Relaxed crystal structures

PH3 (P213), relaxed in r2SCAN+D4:
{"group": "P2_13", "cell": {"a": 6.05}, "sites": [["P", "4a", 0.2642, 0.2642, 0.2642], ["H", "12b", 0.483, 0.3235, 0.2041]]}

PF3 (P213), relaxed in r2SCAN+D4:
{"group": "P2_13", "cell": {"a": 6.603}, "sites": [["P", "4a", 0.2736, 0.2736, 0.2736], ["F", "12b", 0.4945, 0.3325, 0.2034]]}

CHP (I4mm), relaxed in r2SCAN+D4:
{"group": "I4mm", "cell": {"a": 4.592, "c": 5.568}, "sites": [["P", "2a", 0, 0, 0.478], ["C", "2a", 0, 0, 0.2015], ["H", "2a", 0, 0, 0.0088]]}

PH3 (R3m), relaxed in r2SCAN+D4:
{"group": "R3m", "cell": {"a": 4.606, "c": 10.405}, "sites": [["P", "3a", 0, 0, 0], ["H", "9b", 0.1486, -0.1486, 0.0748]]}

PH3 (R3m), relaxed in r2SCAN+D4:
{"group": "R3m", "cell": {"a": 4.575, "c": 10.784}, "sites": [["P", "3a", 0, 0, 0], ["H", "9b", -0.1498, 0.1498, 0.0721]]}

PH3 (Pnma), relaxed in r2SCAN+D4:
{"group": "Pnma", "cell": {"a": 5.366, "b": 6.321, "c": 6.462}, "sites": [["P", "4c", 0.2377, 0.25, 0.0246], ["H", "4c", 0.4919, 0.25, 0.9638], ["H", "8d", 0.2717, 0.4137, 0.1722]]}
